Relaxed crystal structures

Mg3TeSe2 (Cmc21), relaxed in r2SCAN+rVV10:
{"group": "Cmc2_1", "cell": {"a": 12.991, "b": 7.477, "c": 6.991}, "sites": [["Mg", "4a", 0, 0.3135, 0.987], ["Mg", "8b", 0.3235, 0.3431, 0.0173], ["Te", "4a", 0, 0.3266, 0.3854], ["Se", "8b", 0.3299, 0.3359, 0.3859]]}
